Relaxed structures: Gd3Si5 on Si(110), with segregated In

The contact is strained to fit the semiconductor's face, in one or more orientations, and the learned potential PET-MAD chose the terminations. DFT then relaxed each cell, with the semiconductor's middle held.

A periodic cell with two interfaces (Gd24In4Si142), relaxed in r2SCAN:
170
Lattice="7.6929 0 0 0 10.8794 0 3.8005 5.4503 41.1774" pbc="T T T"
Si 1.923 2.72 0
Si 5.77 2.72 0
Si 0 4.08 0
Si 3.846 4.08 0
Si 1.923 8.159 0
Si 5.77 8.159 0
Si 0 9.519 0
Si 3.846 9.519 0
Si 1.923 1.36 1.923
Si 5.77 1.36 1.923
Si 3.846 5.44 1.923
Si 7.693 5.44 1.923
Si 1.923 6.8 1.923
Si 5.77 6.8 1.923
Si 3.846 10.879 1.923
Si 7.693 10.879 1.923
Si 1.923 2.72 3.846
Si 5.77 2.72 3.846
Si 3.846 4.08 3.846
Si 7.693 4.08 3.846
Si 1.923 8.159 3.846
Si 5.77 8.159 3.846
Si 3.846 9.519 3.846
Si 7.693 9.519 3.846
Si 1.916 1.368 5.785
Si 5.765 1.354 5.757
Si 3.845 5.421 5.798
Si 7.682 5.433 5.772
Si 1.923 6.781 5.759
Si 5.755 6.804 5.765
Si 3.834 10.892 5.77
Si 7.692 10.875 5.775
Si 1.917 2.712 7.738
Si 5.759 2.672 7.696
Si 3.851 4.046 7.74
Si 7.673 4.048 7.68
Si 1.932 8.165 7.652
Si 5.729 8.213 7.653
Si 7.705 9.516 7.703
Si 3.799 9.566 7.713
Si 7.682 5.507 9.503
Si 1.939 6.777 9.537
Si 5.737 6.798 9.508
Si 7.707 10.871 9.634
Si 5.751 12.137 9.57
Si 1.87 1.425 9.731
Si 3.834 5.406 9.678
Si 3.783 10.883 9.696
Si 5.891 8.226 11.332
Si 1.928 7.988 11.549
Si 3.851 9.392 11.547
Si 7.828 9.522 11.543
In 5.788 2.759 11.611
Si 1.706 2.986 11.61
Si 7.641 4.531 11.605
Si 3.634 4.261 11.786
In 6.219 6.366 13.121
Si 3.24 10.174 13.745
Si 8.514 2.727 13.819
Si 4.146 5.191 13.939
Si 1.368 8.765 13.914
Si 6.585 12.36 13.904
Gd 1.409 5.774 14.025
Gd 6.237 9.526 14.047
Gd 3.743 2.244 14.138
Gd 6.377 4.018 15.702
Si 6.745 7.021 15.729
Gd 8.868 11.252 15.744
Gd 3.74 7.674 15.769
Si 1.647 3.369 15.899
Si 4.156 10.633 15.875
Si 3.536 4.717 16.24
Si 6.023 12.024 16.237
Si 8.644 8.327 16.259
Si 8.034 2.508 17.741
Gd 8.739 5.732 17.725
Si 5.556 6.184 17.684
Gd 6.2 9.344 17.746
Si 2.885 9.771 17.763
Gd 3.609 12.942 17.783
Si 3.481 4.705 19.229
Si 8.621 8.352 19.237
Si 6.047 11.968 19.253
Si 9.266 3.362 19.642
Si 6.719 7.002 19.634
Si 4.152 10.603 19.646
Gd 6.346 4.035 19.743
Gd 3.789 7.639 19.744
Gd 8.9 11.27 19.786
Gd 8.9 5.831 21.37
Gd 6.345 9.476 21.413
Gd 3.787 13.082 21.412
Si 4.151 5.165 21.514
Si 9.266 8.803 21.516
Si 6.717 12.442 21.523
Si 8.617 2.914 21.919
Si 6.046 6.53 21.903
Si 3.48 10.148 21.928
Gd 6.197 3.907 23.413
Si 2.881 4.334 23.396
Gd 3.604 7.507 23.376
Si 8.03 7.953 23.418
Gd 8.735 11.173 23.433
Si 5.55 11.626 23.473
Si 6.016 6.591 24.93
Si 3.526 10.162 24.929
Si 8.639 13.77 24.903
Si 4.15 5.198 25.287
Si 9.33 8.813 25.264
Gd 8.862 5.817 25.421
Si 6.739 12.467 25.433
Gd 3.734 13.119 25.393
Gd 6.369 9.466 25.46
Gd 3.732 7.692 27.027
Gd 6.233 4.097 27.114
Gd 9.09 11.217 27.142
Si 4.135 10.639 27.23
Si 9.06 14.205 27.245
Si 6.571 6.933 27.263
Si 8.501 8.178 27.346
Si 3.231 4.742 27.416
In 6.204 11.823 28.046
Si 3.61 9.717 29.383
Si 3.829 3.975 29.624
Si 7.793 4.117 29.626
In 5.762 8.212 29.56
Si 9.375 8.442 29.558
Si 7.615 9.984 29.566
Si 9.588 13.466 29.628
Si 5.867 13.683 29.838
Si 9.53 6.883 31.443
Si 7.672 5.449 31.545
Si 3.753 5.463 31.478
Si 3.804 10.864 31.492
Si 5.718 6.719 31.607
Si 9.601 12.236 31.629
Si 7.651 10.962 31.668
Si 5.707 12.255 31.662
Si 9.574 8.168 33.437
Si 3.813 9.505 33.434
Si 5.722 8.132 33.48
Si 7.638 9.506 33.495
Si 9.589 13.62 33.52
Si 5.693 13.669 33.52
Si 3.764 15.022 33.461
Si 7.67 14.972 33.474
Si 7.652 5.449 35.403
Si 3.794 5.466 35.407
Si 5.725 6.808 35.418
Si 9.568 6.821 35.39
Si 3.805 10.875 35.379
Si 7.642 10.887 35.406
Si 9.576 12.236 35.415
Si 5.715 12.259 35.409
Si 5.724 8.17 37.331
Si 9.57 8.17 37.331
Si 3.8 9.53 37.331
Si 7.647 9.53 37.331
Si 5.724 13.61 37.331
Si 9.57 13.61 37.331
Si 3.8 14.97 37.331
Si 7.647 14.97 37.331
Si 3.8 5.45 39.254
Si 7.647 5.45 39.254
Si 5.724 6.81 39.254
Si 9.57 6.81 39.254
Si 3.8 10.89 39.254
Si 7.647 10.89 39.254
Si 5.724 12.25 39.254
Si 9.57 12.25 39.254
